Relaxed structures from a DFT study of a Ge vacancy near the interface of pseudomorphic Si0.75Ge0.25 on Si(001)

They can include metastable forms and reference structures, such as a clean host or a free molecule. Learned potentials proposed many of the starting structures, and made any amorphous part.

A periodic cell (Ge29Si210, charge +1, net moment 1 μB), relaxed in r2SCAN:
239
Lattice="12.174 0 0 0 12.174 0 0 0 32.9198" pbc="T T T"
Si 7.901 0.607 0.689
Si 11.549 1.865 0.7
Si 3.022 3.043 0.716
Si 6.665 4.296 0.695
Ge 10.327 5.484 0.721
Si 1.809 6.696 0.717
Si 5.453 7.935 0.709
Ge 9.106 9.142 0.717
Ge 0.612 10.318 0.694
Si 4.254 11.574 0.716
Ge 12.168 0.034 2.093
Si 3.641 1.226 2.084
Ge 7.293 2.452 2.086
Si 10.952 3.646 2.117
Si 2.389 4.863 2.071
Si 6.086 6.121 2.063
Si 9.73 7.319 2.128
Si 1.204 8.494 2.119
Si 4.838 9.749 2.09
Si 8.456 10.987 2.09
Ge 4.23 5.514 3.45
Si 7.889 6.724 3.45
Si 1.843 0.625 3.472
Si 5.451 1.811 3.465
Si 9.142 3.039 3.484
Si 0.586 4.297 3.475
Si 11.55 7.915 3.495
Si 3.019 9.152 3.471
Si 6.651 10.369 3.464
Ge 10.287 11.579 3.504
Si 6.063 0.017 4.845
Si 7.272 8.539 4.802
Si 2.442 10.989 4.832
Si 9.697 1.252 4.902
Ge 1.188 2.45 4.875
Ge 4.848 3.64 4.882
Ge 8.507 4.887 4.861
Si 12.16 6.105 4.877
Si 3.59 7.341 4.853
Si 10.933 9.73 4.857
Si 7.859 0.655 6.234
Ge 5.458 7.912 6.216
Ge 9.086 9.112 6.243
Ge 0.596 10.385 6.234
Si 4.236 11.636 6.209
Si 11.512 1.841 6.276
Si 3.008 3.067 6.287
Si 6.681 4.264 6.275
Si 10.354 5.483 6.256
Si 1.807 6.72 6.251
Si 12.141 0.04 7.649
Si 3.627 1.243 7.629
Si 7.275 2.446 7.636
Si 10.93 3.667 7.638
Si 2.407 4.898 7.627
Si 6.061 6.079 7.625
Si 9.695 7.265 7.627
Si 1.197 8.544 7.622
Ge 4.855 9.816 7.619
Ge 8.464 11.014 7.671
Si 1.806 0.641 9
Si 5.44 1.869 9.002
Si 9.102 3.043 9.002
Si 0.59 4.28 8.995
Si 4.239 5.481 8.98
Si 7.877 6.669 8.985
Ge 11.534 7.922 9.005
Si 10.345 11.586 9.033
Ge 3.007 9.204 9.056
Si 6.616 10.41 9.09
Si 9.701 1.222 10.372
Si 1.236 2.467 10.353
Si 4.84 3.679 10.368
Si 8.461 4.856 10.359
Si 0.007 6.08 10.382
Ge 3.639 7.293 10.412
Ge 7.284 8.529 10.389
Si 10.922 9.762 10.402
Ge 5.963 0.097 10.524
Si 2.368 11.061 10.454
Ge 11.583 1.785 11.738
Si 3.049 3.036 11.721
Si 6.653 4.28 11.75
Ge 10.304 5.505 11.73
Si 7.921 0.633 11.799
Si 1.8 6.656 11.781
Si 5.466 7.919 11.795
Si 9.122 9.162 11.78
Si 0.583 10.317 11.756
Ge 4.002 11.841 12.112
Si 7.247 2.449 13.118
Si 2.442 4.824 13.12
Si 9.691 7.333 13.134
Si 1.245 8.508 13.119
Si 0.079 12.132 13.135
Ge 10.925 3.641 13.157
Si 6.071 6.093 13.154
Ge 4.849 9.778 13.196
Si 8.548 10.981 13.152
Si 2.076 0.468 14.321
Si 5.503 1.794 14.548
Si 9.063 3.051 14.536
Si 0.646 4.214 14.492
Si 4.253 5.443 14.504
Si 7.898 6.696 14.517
Ge 11.561 7.916 14.496
Si 6.748 10.345 14.546
Si 10.405 11.549 14.506
Si 3.035 9.047 14.558
Ge 1.345 2.327 15.77
Ge 9.736 1.203 15.884
Si 4.856 3.621 15.864
Si 8.505 4.875 15.889
Ge 0.025 6.033 15.906
Si 3.664 7.242 15.905
Si 7.319 8.51 15.898
Si 10.962 9.749 15.905
Si 2.468 10.907 15.864
Si 6.082 12.146 15.892
Si 11.632 1.781 17.227
Si 6.7 4.233 17.246
Si 0.623 10.343 17.246
Si 7.903 0.585 17.286
Si 3.083 3.014 17.269
Si 10.334 5.438 17.27
Si 1.863 6.667 17.292
Si 5.488 7.891 17.252
Si 9.142 9.109 17.262
Si 4.266 11.526 17.261
Si 3.67 1.185 18.625
Si 7.303 2.418 18.624
Si 10.989 3.611 18.597
Si 2.446 4.833 18.635
Si 6.083 6.062 18.615
Si 9.749 7.28 18.623
Si 1.236 8.511 18.616
Si 4.878 9.709 18.626
Si 8.52 10.925 18.631
Si 0.018 12.152 18.622
Si 1.839 0.592 19.99
Si 5.486 1.802 19.995
Si 9.155 3.01 19.97
Si 0.616 4.237 19.988
Si 4.27 5.452 19.992
Si 7.919 6.667 19.977
Si 11.578 7.897 19.978
Si 3.051 9.115 19.99
Si 6.697 10.32 19.994
Si 10.354 11.547 19.982
Si 9.743 1.194 21.349
Si 8.536 4.843 21.335
Si 0.008 6.07 21.344
Si 3.655 7.284 21.348
Si 7.306 8.493 21.349
Si 10.961 9.719 21.344
Si 1.221 2.415 21.352
Si 4.877 3.63 21.356
Si 2.441 10.94 21.354
Si 6.094 12.151 21.355
Si 7.918 0.589 22.715
Si 11.568 1.81 22.713
Si 3.046 3.03 22.715
Si 6.709 4.239 22.707
Si 10.354 5.463 22.706
Si 1.829 6.68 22.712
Si 5.479 7.893 22.713
Si 9.133 9.111 22.708
Si 0.61 10.334 22.711
Si 4.264 11.551 22.716
Si 3.651 1.204 24.077
Si 7.308 2.418 24.076
Si 10.957 3.639 24.074
Si 2.434 4.856 24.076
Si 6.092 6.068 24.071
Si 9.74 7.288 24.072
Si 1.216 8.508 24.073
Si 4.87 9.723 24.075
Si 8.523 10.938 24.076
Si 12.172 12.159 24.077
Si 1.823 0.601 25.439
Si 5.477 1.816 25.437
Si 9.13 3.033 25.439
Si 0.607 4.253 25.438
Si 4.262 5.466 25.434
Si 7.914 6.684 25.436
Si 11.563 7.903 25.437
Si 3.041 9.122 25.435
Si 6.694 10.336 25.438
Si 10.345 11.554 25.44
Si 9.735 1.209 26.804
Si 1.212 2.429 26.802
Si 4.865 3.642 26.799
Si 8.515 4.858 26.802
Si 12.168 6.079 26.802
Si 3.649 7.295 26.795
Si 7.303 8.511 26.799
Si 10.952 9.73 26.802
Si 2.43 10.949 26.799
Si 6.081 12.164 26.8
Si 7.903 0.605 28.164
Si 11.56 1.825 28.167
Si 3.039 3.042 28.164
Si 6.686 4.255 28.165
Si 10.339 5.471 28.164
Si 1.822 6.694 28.16
Si 5.473 7.906 28.157
Si 9.124 9.128 28.165
Si 0.604 10.345 28.162
Si 4.252 11.563 28.165
Si 3.643 1.218 29.53
Si 7.29 2.43 29.53
Si 10.947 3.651 29.535
Si 2.427 4.87 29.525
Si 6.069 6.082 29.525
Si 9.725 7.298 29.523
Si 1.212 8.521 29.525
Si 4.863 9.732 29.518
Si 8.512 10.957 29.529
Si 12.17 12.173 29.525
Si 1.817 0.612 30.893
Si 5.463 1.831 30.901
Si 9.113 3.043 30.892
Si 0.604 4.267 30.891
Si 4.244 5.483 30.898
Si 7.892 6.699 30.883
Si 11.553 7.91 30.877
Si 3.042 9.128 30.887
Si 6.681 10.352 30.886
Si 10.341 11.576 30.886
Si 8.481 4.871 32.241
Si 0.004 6.101 32.249
Si 7.261 8.519 32.243
Si 10.939 9.738 32.222
Si 2.459 10.964 32.241
Si 6.073 0.001 32.258
Si 9.731 1.224 32.262
Si 1.206 2.442 32.258
Si 4.843 3.659 32.266
Si 3.632 7.309 32.27

A periodic cell (Ge29Si210, charge +2), relaxed in r2SCAN:
239
Lattice="12.174 0 0 0 12.174 0 0 0 32.9198" pbc="T T T"
Si 7.902 0.596 0.689
Si 11.551 1.856 0.697
Si 3.024 3.034 0.713
Si 6.666 4.287 0.691
Ge 10.329 5.475 0.716
Si 1.813 6.687 0.713
Si 5.457 7.925 0.707
Ge 9.108 9.133 0.713
Ge 0.616 10.308 0.69
Si 4.256 11.565 0.715
Ge 12.172 0.024 2.087
Si 3.643 1.215 2.081
Ge 7.294 2.443 2.082
Si 10.955 3.638 2.112
Si 2.391 4.854 2.066
Si 6.091 6.111 2.061
Si 9.734 7.309 2.124
Si 1.209 8.483 2.115
Si 4.841 9.737 2.088
Si 8.458 10.974 2.09
Ge 4.233 5.501 3.444
Si 7.896 6.712 3.447
Si 1.845 0.612 3.468
Si 5.454 1.799 3.46
Si 9.145 3.028 3.478
Si 0.589 4.285 3.47
Si 11.556 7.901 3.488
Si 3.023 9.138 3.469
Si 6.653 10.351 3.465
Ge 10.292 11.567 3.497
Si 6.069 0.004 4.84
Si 7.276 8.519 4.805
Si 10.939 9.715 4.847
Si 2.446 10.975 4.828
Si 9.702 1.241 4.892
Ge 1.192 2.438 4.869
Ge 4.854 3.628 4.876
Ge 8.518 4.875 4.859
Si 12.164 6.09 4.874
Si 3.593 7.324 4.851
Si 7.867 0.641 6.223
Si 1.81 6.705 6.247
Ge 5.457 7.888 6.219
Ge 9.097 9.096 6.234
Ge 0.599 10.37 6.226
Si 4.241 11.621 6.201
Si 11.514 1.828 6.266
Si 3.014 3.051 6.279
Si 6.688 4.254 6.267
Si 10.365 5.469 6.26
Si 12.138 0.025 7.635
Si 3.633 1.228 7.621
Si 7.291 2.437 7.62
Si 10.942 3.646 7.644
Si 2.413 4.877 7.627
Si 6.066 6.052 7.636
Si 9.7 7.252 7.626
Si 1.198 8.526 7.618
Ge 4.86 9.8 7.612
Ge 8.48 10.999 7.656
Si 1.804 0.619 8.976
Si 5.458 1.855 8.977
Si 9.105 3.034 8.999
Si 0.603 4.27 9.002
Si 4.233 5.461 8.99
Si 7.883 6.66 8.985
Ge 11.537 7.912 9.004
Ge 3.009 9.187 9.043
Si 10.348 11.575 9.027
Si 6.634 10.391 9.065
Si 9.702 1.212 10.365
Si 1.237 2.423 10.358
Si 4.867 3.64 10.38
Si 8.47 4.85 10.356
Si 0.011 6.064 10.387
Ge 3.646 7.281 10.417
Ge 7.291 8.524 10.385
Si 10.926 9.753 10.402
Si 2.367 11.044 10.437
Ge 5.997 0.08 10.484
Ge 11.571 1.777 11.74
Si 3.058 2.997 11.714
Ge 10.305 5.502 11.734
Si 7.92 0.638 11.794
Si 6.665 4.291 11.755
Si 1.811 6.627 11.777
Si 5.464 7.945 11.792
Si 9.122 9.162 11.779
Si 0.589 10.302 11.753
Ge 4.015 11.9 12.02
Si 7.256 2.457 13.121
Si 2.459 4.78 13.144
Si 9.691 7.335 13.133
Si 1.246 8.486 13.12
Si 8.544 10.986 13.147
Si 0.059 12.117 13.133
Ge 10.928 3.638 13.161
Si 6.071 6.111 13.153
Ge 4.842 9.826 13.184
Si 1.969 0.506 14.396
Si 9.064 3.062 14.541
Si 0.634 4.225 14.504
Si 4.26 5.459 14.51
Si 7.897 6.708 14.517
Ge 11.555 7.925 14.498
Si 3.028 9.078 14.543
Si 6.74 10.369 14.541
Si 10.386 11.555 14.514
Si 5.507 1.83 14.553
Ge 1.309 2.361 15.819
Ge 9.729 1.213 15.889
Si 4.859 3.642 15.88
Si 8.502 4.888 15.892
Ge 0.02 6.05 15.912
Si 3.665 7.269 15.898
Si 7.311 8.525 15.893
Si 10.958 9.759 15.906
Si 2.466 10.92 15.874
Si 6.073 12.166 15.89
Si 7.893 0.601 17.291
Si 11.6 1.797 17.258
Si 3.081 3.031 17.282
Si 6.703 4.25 17.257
Si 10.329 5.452 17.275
Si 1.863 6.688 17.288
Si 5.486 7.907 17.252
Si 9.134 9.124 17.261
Si 0.611 10.358 17.253
Si 4.263 11.546 17.265
Si 3.666 1.199 18.633
Si 7.299 2.432 18.633
Si 10.974 3.632 18.615
Si 2.445 4.855 18.639
Si 6.08 6.079 18.62
Si 9.743 7.295 18.623
Si 1.234 8.525 18.619
Si 4.876 9.723 18.628
Si 8.515 10.938 18.632
Si 0.012 12.163 18.634
Si 1.835 0.604 19.997
Si 5.482 1.815 20.002
Si 9.145 3.024 19.985
Si 0.613 4.253 19.991
Si 4.269 5.468 19.997
Si 7.916 6.682 19.982
Si 11.572 7.91 19.978
Si 3.048 9.129 19.993
Si 6.694 10.333 19.997
Si 10.347 11.558 19.989
Si 8.529 4.857 21.344
Si 0.004 6.084 21.347
Si 10.958 9.729 21.348
Si 9.739 1.205 21.356
Si 1.218 2.429 21.356
Si 4.873 3.643 21.36
Si 3.653 7.298 21.352
Si 7.303 8.505 21.353
Si 2.438 10.951 21.358
Si 6.092 12.162 21.359
Si 7.915 0.597 22.72
Si 11.566 1.819 22.717
Si 3.043 3.04 22.718
Si 6.704 4.25 22.713
Si 10.352 5.473 22.709
Si 1.827 6.691 22.714
Si 5.477 7.903 22.717
Si 9.13 9.119 22.712
Si 0.607 10.343 22.714
Si 4.262 11.56 22.72
Si 3.649 1.212 24.079
Si 7.305 2.426 24.079
Si 10.955 3.647 24.076
Si 2.432 4.865 24.078
Si 6.088 6.077 24.076
Si 9.738 7.296 24.076
Si 1.213 8.517 24.077
Si 4.868 9.732 24.078
Si 8.52 10.945 24.079
Si 12.17 12.167 24.079
Si 1.822 0.606 25.44
Si 5.476 1.821 25.439
Si 9.129 3.038 25.44
Si 0.606 4.258 25.44
Si 4.26 5.472 25.437
Si 7.912 6.688 25.439
Si 11.562 7.907 25.44
Si 3.039 9.127 25.438
Si 6.693 10.34 25.441
Si 10.345 11.559 25.442
Si 9.734 1.213 26.805
Si 1.212 2.432 26.803
Si 4.864 3.646 26.8
Si 8.514 4.861 26.803
Si 12.167 6.082 26.804
Si 3.647 7.299 26.797
Si 7.301 8.514 26.801
Si 10.951 9.734 26.804
Si 2.429 10.954 26.801
Si 6.08 12.168 26.802
Si 7.903 0.605 28.164
Si 11.56 1.825 28.167
Si 3.039 3.041 28.164
Si 6.686 4.254 28.165
Si 10.339 5.47 28.165
Si 1.822 6.694 28.161
Si 5.472 7.906 28.158
Si 9.124 9.128 28.166
Si 0.605 10.345 28.163
Si 4.253 11.563 28.165
Si 3.643 1.217 29.53
Si 7.29 2.428 29.53
Si 10.946 3.649 29.535
Si 2.427 4.869 29.524
Si 6.069 6.08 29.524
Si 9.725 7.297 29.522
Si 1.213 8.52 29.525
Si 4.864 9.732 29.518
Si 8.513 10.957 29.528
Si 12.17 12.172 29.525
Si 1.819 0.608 30.892
Si 5.464 1.825 30.9
Si 9.114 3.037 30.892
Si 0.605 4.262 30.89
Si 4.245 5.478 30.896
Si 7.893 6.694 30.881
Si 11.554 7.905 30.876
Si 3.045 9.123 30.886
Si 6.682 10.347 30.885
Si 10.342 11.572 30.885
Si 8.482 4.865 32.239
Si 0.006 6.095 32.246
Si 7.263 8.513 32.241
Si 10.941 9.732 32.22
Si 2.461 10.958 32.239
Si 9.731 1.217 32.261
Si 1.208 2.436 32.255
Si 4.844 3.653 32.264
Si 3.635 7.303 32.267
Si 6.074 12.168 32.258

A periodic cell (Ge29Si210), relaxed in r2SCAN:
239
Lattice="12.174 0 0 0 12.174 0 0 0 32.9198" pbc="T T T"
Si 7.908 0.601 0.688
Si 11.556 1.854 0.694
Si 3.028 3.033 0.713
Si 6.67 4.29 0.688
Ge 10.335 5.475 0.71
Si 1.82 6.686 0.71
Si 5.462 7.927 0.705
Ge 9.114 9.137 0.708
Ge 0.623 10.308 0.689
Si 4.263 11.566 0.717
Ge 0.006 0.023 2.086
Si 3.65 1.216 2.083
Ge 7.299 2.448 2.079
Si 10.96 3.637 2.105
Si 2.397 4.853 2.065
Si 6.098 6.112 2.057
Si 9.742 7.311 2.112
Si 1.22 8.481 2.11
Si 4.85 9.739 2.089
Si 8.466 10.978 2.085
Ge 4.24 5.5 3.44
Si 7.906 6.717 3.435
Si 1.852 0.612 3.469
Si 5.463 1.8 3.462
Si 9.15 3.037 3.471
Si 0.591 4.282 3.465
Si 11.566 7.894 3.476
Si 3.03 9.138 3.467
Si 6.666 10.352 3.463
Ge 10.3 11.564 3.493
Si 6.08 0.003 4.838
Si 3.602 7.322 4.843
Si 7.291 8.517 4.798
Si 10.95 9.703 4.833
Si 2.449 10.974 4.827
Si 9.709 1.245 4.875
Ge 1.198 2.439 4.868
Ge 4.867 3.631 4.877
Ge 8.533 4.891 4.851
Si 12.167 6.086 4.866
Si 7.888 0.637 6.213
Si 1.812 6.699 6.231
Ge 5.473 7.881 6.205
Ge 9.12 9.079 6.229
Ge 0.596 10.362 6.22
Si 4.249 11.615 6.195
Si 11.51 1.835 6.257
Si 3.023 3.055 6.277
Si 6.71 4.265 6.255
Si 10.372 5.476 6.268
Si 12.122 0.025 7.615
Si 3.645 1.227 7.608
Si 7.328 2.449 7.593
Si 10.952 3.652 7.646
Si 2.421 4.887 7.617
Si 6.076 6.054 7.632
Si 1.197 8.513 7.602
Ge 4.868 9.782 7.594
Ge 8.512 10.985 7.634
Si 9.712 7.251 7.655
Si 1.785 0.616 8.931
Si 5.502 1.867 8.927
Si 9.124 3.031 9.014
Si 0.617 4.263 8.996
Si 4.248 5.451 8.984
Si 7.883 6.65 9.008
Ge 11.557 7.917 9.035
Ge 3.008 9.156 9.014
Si 6.671 10.365 9.013
Si 10.352 11.58 9.043
Si 1.259 2.424 10.327
Si 4.853 3.623 10.345
Ge 6.068 0.062 10.372
Si 9.716 1.215 10.405
Si 8.455 4.828 10.384
Si 0.025 6.051 10.399
Ge 3.651 7.27 10.417
Ge 7.295 8.528 10.394
Si 10.962 9.777 10.437
Si 2.377 11.032 10.359
Si 3.15 2.711 11.691
Ge 10.306 5.487 11.745
Si 7.893 0.658 11.805
Ge 11.623 1.764 11.754
Si 6.62 4.263 11.77
Si 1.845 6.545 11.802
Si 5.443 8.002 11.805
Si 9.134 9.179 11.79
Si 0.653 10.329 11.78
Ge 4.051 12.045 11.765
Si 2.487 4.62 13.109
Si 6.037 6.122 13.148
Si 9.69 7.335 13.136
Si 1.28 8.462 13.114
Ge 4.816 9.967 13.141
Si 0.253 0.006 13.197
Si 7.052 2.394 13.181
Ge 10.884 3.603 13.178
Si 8.58 11.018 13.158
Si 2.216 0.66 14.547
Si 8.957 3.023 14.521
Si 0.627 4.188 14.503
Si 4.233 5.419 14.509
Si 7.878 6.707 14.511
Ge 11.568 7.934 14.492
Si 3.042 9.13 14.537
Si 6.734 10.417 14.537
Si 10.475 11.597 14.497
Si 5.124 1.706 14.573
Si 6.048 0.011 15.927
Ge 9.715 1.216 15.893
Ge 1.265 2.385 15.921
Si 4.843 3.623 15.914
Si 8.481 4.876 15.884
Ge 0.027 6.044 15.891
Si 3.656 7.278 15.867
Si 7.291 8.542 15.871
Si 10.966 9.776 15.898
Si 2.462 10.944 15.922
Si 5.477 7.9 17.242
Si 9.125 9.136 17.239
Si 7.876 0.597 17.293
Si 11.559 1.815 17.297
Si 3.061 3.072 17.335
Si 6.683 4.245 17.263
Si 10.321 5.45 17.254
Si 1.859 6.703 17.28
Si 0.607 10.365 17.27
Si 4.268 11.518 17.312
Si 3.657 1.204 18.645
Si 7.301 2.434 18.641
Si 10.951 3.651 18.637
Si 6.078 6.079 18.62
Si 9.735 7.3 18.602
Si 1.221 8.528 18.626
Si 8.506 10.938 18.633
Si 2.436 4.89 18.67
Si 4.873 9.699 18.653
Si 12.163 12.168 18.65
Si 1.822 0.608 20.003
Si 5.479 1.817 20.006
Si 9.129 3.036 20.002
Si 0.598 4.269 20.004
Si 4.269 5.485 20.013
Si 7.912 6.689 19.977
Si 11.56 7.908 19.976
Si 3.037 9.12 20.006
Si 6.695 10.323 20.007
Si 10.331 11.553 19.999
Si 9.732 1.208 21.361
Si 1.21 2.436 21.359
Si 4.869 3.648 21.363
Si 8.518 4.869 21.353
Si 12.163 6.092 21.359
Si 3.648 7.303 21.373
Si 7.307 8.503 21.363
Si 10.95 9.727 21.353
Si 2.432 10.953 21.362
Si 6.088 12.161 21.36
Si 7.909 0.599 22.724
Si 11.559 1.821 22.719
Si 3.037 3.043 22.72
Si 6.695 4.258 22.721
Si 10.34 5.478 22.72
Si 1.817 6.693 22.724
Si 5.477 7.909 22.727
Si 9.13 9.119 22.723
Si 0.601 10.342 22.717
Si 4.258 11.561 22.721
Si 3.647 1.216 24.079
Si 7.301 2.429 24.081
Si 10.949 3.649 24.08
Si 2.426 4.866 24.083
Si 6.083 6.081 24.085
Si 9.735 7.298 24.088
Si 1.211 8.52 24.084
Si 4.868 9.737 24.084
Si 8.52 10.948 24.084
Si 12.168 12.169 24.08
Si 1.82 0.607 25.441
Si 5.472 1.823 25.441
Si 9.125 3.038 25.444
Si 0.601 4.258 25.443
Si 4.254 5.475 25.442
Si 7.908 6.69 25.447
Si 11.56 7.91 25.447
Si 3.039 9.13 25.441
Si 6.692 10.344 25.445
Si 10.344 11.562 25.445
Si 9.734 1.215 26.808
Si 1.211 2.433 26.805
Si 4.863 3.648 26.802
Si 8.514 4.862 26.807
Si 12.167 6.084 26.808
Si 3.646 7.303 26.8
Si 7.301 8.518 26.806
Si 10.952 9.737 26.808
Si 2.43 10.957 26.802
Si 6.08 12.172 26.804
Si 7.904 0.607 28.166
Si 11.561 1.827 28.169
Si 3.039 3.043 28.165
Si 6.685 4.255 28.167
Si 10.339 5.472 28.167
Si 1.822 6.696 28.164
Si 5.472 7.908 28.16
Si 9.125 9.131 28.168
Si 0.606 10.348 28.165
Si 4.253 11.565 28.167
Si 0 0 29.526
Si 3.646 1.219 29.531
Si 7.292 2.43 29.531
Si 10.95 3.651 29.536
Si 2.43 4.871 29.525
Si 6.072 6.082 29.525
Si 9.727 7.299 29.523
Si 1.216 8.523 29.526
Si 4.866 9.734 29.519
Si 8.515 10.959 29.53
Si 1.822 0.609 30.893
Si 5.466 1.827 30.901
Si 9.117 3.039 30.891
Si 0.609 4.263 30.89
Si 4.248 5.479 30.896
Si 7.895 6.696 30.881
Si 11.558 7.908 30.875
Si 3.048 9.125 30.887
Si 6.684 10.35 30.886
Si 10.346 11.574 30.884
Si 8.487 4.866 32.236
Si 0.012 6.097 32.244
Si 7.268 8.515 32.24
Si 10.948 9.736 32.218
Si 2.468 10.959 32.24
Si 9.736 1.218 32.259
Si 1.212 2.437 32.255
Si 4.847 3.654 32.263
Si 3.642 7.304 32.266
Si 6.079 12.171 32.258

A periodic cell (Ge29Si210, net moment 2 μB), relaxed in r2SCAN:
239
Lattice="12.174 0 0 0 12.174 0 0 0 32.9198" pbc="T T T"
Si 7.922 0.608 0.696
Si 11.571 1.866 0.703
Si 3.044 3.041 0.718
Si 6.687 4.295 0.699
Ge 10.35 5.485 0.724
Si 1.834 6.693 0.716
Si 5.476 7.933 0.713
Ge 9.128 9.144 0.722
Ge 0.634 10.318 0.697
Si 4.275 11.573 0.72
Ge 0.024 0.038 2.096
Si 3.67 1.227 2.088
Ge 7.323 2.455 2.094
Si 10.982 3.649 2.121
Si 2.417 4.863 2.072
Si 6.116 6.12 2.068
Si 9.761 7.322 2.131
Si 1.239 8.493 2.118
Si 4.866 9.749 2.094
Si 8.485 10.99 2.098
Si 1.874 0.626 3.477
Si 5.481 1.813 3.471
Si 9.177 3.045 3.492
Si 0.617 4.299 3.481
Ge 4.258 5.513 3.452
Si 7.922 6.725 3.453
Si 11.59 7.914 3.492
Si 3.049 9.152 3.476
Si 6.68 10.369 3.47
Ge 10.319 11.585 3.509
Si 7.306 8.537 4.804
Si 10.988 9.732 4.848
Si 2.481 10.993 4.837
Si 6.102 0.021 4.851
Si 9.738 1.261 4.911
Ge 1.226 2.453 4.882
Ge 4.884 3.644 4.888
Ge 8.552 4.895 4.872
Si 0.025 6.108 4.883
Si 3.624 7.339 4.856
Si 7.901 0.661 6.237
Ge 5.49 7.908 6.221
Ge 9.144 9.108 6.217
Ge 0.639 10.393 6.243
Si 4.275 11.639 6.215
Si 11.557 1.845 6.291
Si 3.046 3.072 6.298
Si 6.722 4.274 6.276
Si 10.404 5.485 6.274
Si 1.842 6.726 6.262
Si 3.676 1.25 7.638
Si 7.318 2.461 7.635
Si 2.444 4.904 7.638
Si 6.094 6.078 7.636
Si 9.739 7.279 7.629
Si 1.243 8.554 7.635
Ge 4.897 9.814 7.617
Ge 8.549 11.001 7.636
Si 0.027 0.05 7.669
Si 10.987 3.668 7.664
Si 1.865 0.661 9.026
Si 5.493 1.882 9.002
Si 9.145 3.05 9.009
Si 0.647 4.283 9.035
Si 4.272 5.478 8.999
Si 7.919 6.677 8.982
Ge 11.569 7.948 9.015
Si 6.717 10.383 9.025
Si 10.395 11.596 9.036
Ge 3.045 9.226 9.071
Ge 6.13 0.058 10.408
Si 9.757 1.234 10.38
Si 1.299 2.47 10.409
Si 4.871 3.68 10.393
Si 8.497 4.866 10.356
Si 0.027 6.101 10.388
Ge 3.67 7.303 10.419
Ge 7.33 8.528 10.389
Si 10.98 9.793 10.429
Si 2.45 11.091 10.484
Ge 10.323 5.521 11.739
Si 7.969 0.655 11.799
Ge 11.614 1.815 11.757
Si 3.1 3.078 11.833
Si 6.694 4.276 11.752
Si 1.802 6.715 11.785
Si 5.506 7.908 11.802
Si 9.156 9.183 11.79
Si 0.64 10.384 11.793
Ge 4.303 11.76 11.946
Si 7.262 2.456 13.11
Si 2.414 4.906 13.132
Si 9.696 7.347 13.142
Si 1.245 8.549 13.133
Si 0.075 0.004 13.182
Ge 10.927 3.659 13.174
Si 6.081 6.076 13.153
Ge 4.898 9.752 13.197
Si 8.557 10.998 13.161
Si 3.849 1.507 13.462
Si 1.919 0.621 14.546
Si 9.039 3.05 14.518
Si 0.628 4.248 14.519
Si 4.252 5.418 14.5
Si 7.896 6.7 14.518
Ge 11.555 7.948 14.508
Si 10.394 11.574 14.523
Si 3.039 9.094 14.552
Si 6.748 10.386 14.559
Si 4.773 3.399 15.638
Ge 9.691 1.215 15.902
Ge 1.178 2.406 15.935
Si 8.473 4.862 15.882
Ge 12.167 6.06 15.917
Si 3.654 7.251 15.892
Si 7.308 8.522 15.897
Si 10.944 9.769 15.92
Si 2.436 10.933 15.902
Si 6.055 12.159 15.924
Si 6.599 4.124 17.107
Si 3.075 3.007 17.238
Si 5.474 7.884 17.242
Si 7.857 0.571 17.285
Si 11.515 1.812 17.316
Si 10.293 5.441 17.274
Si 1.849 6.677 17.287
Si 9.124 9.115 17.267
Si 0.606 10.345 17.267
Si 4.251 11.529 17.268
Si 6.046 5.992 18.536
Si 3.644 1.189 18.624
Si 7.27 2.417 18.604
Si 2.449 4.835 18.616
Si 9.722 7.28 18.623
Si 1.213 8.509 18.628
Si 4.86 9.698 18.628
Si 8.502 10.925 18.638
Si 12.158 12.155 18.645
Si 10.924 3.641 18.652
Si 7.874 6.635 19.936
Si 1.817 0.593 19.992
Si 5.465 1.801 19.988
Si 9.093 3.024 19.989
Si 0.607 4.237 19.977
Si 4.26 5.448 19.978
Si 11.556 7.888 19.982
Si 3.033 9.108 19.995
Si 6.678 10.315 19.993
Si 10.331 11.538 19.997
Si 9.717 1.197 21.348
Si 8.5 4.851 21.346
Si 0 6.065 21.343
Si 3.646 7.277 21.346
Si 7.28 8.469 21.326
Si 1.206 2.418 21.352
Si 4.861 3.628 21.352
Si 10.945 9.71 21.352
Si 2.426 10.939 21.353
Si 6.077 12.15 21.351
Si 7.9 0.584 22.715
Si 11.549 1.81 22.708
Si 3.033 3.029 22.714
Si 6.683 4.241 22.717
Si 10.339 5.458 22.701
Si 1.82 6.675 22.711
Si 5.467 7.888 22.712
Si 9.111 9.091 22.696
Si 0.598 10.329 22.712
Si 4.251 11.55 22.715
Si 3.643 1.204 24.076
Si 7.297 2.415 24.077
Si 10.946 3.637 24.072
Si 2.427 4.854 24.079
Si 6.079 6.069 24.079
Si 9.734 7.282 24.071
Si 1.213 8.505 24.074
Si 4.864 9.722 24.073
Si 8.511 10.927 24.066
Si 12.163 12.159 24.072
Si 1.815 0.599 25.436
Si 5.47 1.813 25.439
Si 9.123 3.029 25.438
Si 0.599 4.25 25.438
Si 4.253 5.466 25.441
Si 7.909 6.679 25.438
Si 11.559 7.899 25.435
Si 3.038 9.119 25.436
Si 6.689 10.331 25.438
Si 10.337 11.547 25.433
Si 9.734 1.204 26.8
Si 1.212 2.427 26.802
Si 4.866 3.641 26.802
Si 8.516 4.855 26.803
Si 12.169 6.077 26.803
Si 3.649 7.296 26.8
Si 7.305 8.509 26.8
Si 10.954 9.728 26.8
Si 2.432 10.949 26.798
Si 6.082 12.162 26.8
Si 7.906 0.602 28.164
Si 11.562 1.821 28.165
Si 3.041 3.039 28.165
Si 6.69 4.252 28.168
Si 10.342 5.468 28.165
Si 1.824 6.692 28.163
Si 5.477 7.904 28.16
Si 9.129 9.126 28.165
Si 0.608 10.343 28.162
Si 4.256 11.56 28.165
Si 3.653 1.217 29.532
Si 7.3 2.428 29.532
Si 10.956 3.648 29.535
Si 2.437 4.87 29.527
Si 6.081 6.081 29.528
Si 9.735 7.298 29.524
Si 1.222 8.521 29.527
Si 4.874 9.732 29.521
Si 8.523 10.957 29.53
Si 0.006 12.172 29.526
Si 1.829 0.61 30.895
Si 5.476 1.828 30.903
Si 9.126 3.041 30.895
Si 0.616 4.265 30.892
Si 4.258 5.481 30.9
Si 7.905 6.698 30.886
Si 11.565 7.909 30.88
Si 3.055 9.126 30.89
Si 6.694 10.351 30.889
Si 10.354 11.575 30.888
Si 8.502 4.871 32.245
Si 7.282 8.52 32.247
Si 10.958 9.739 32.225
Si 2.478 10.964 32.244
Si 6.093 0.001 32.263
Si 9.75 1.224 32.266
Si 1.226 2.442 32.259
Si 4.863 3.658 32.269
Si 0.024 6.101 32.25
Si 3.655 7.308 32.271
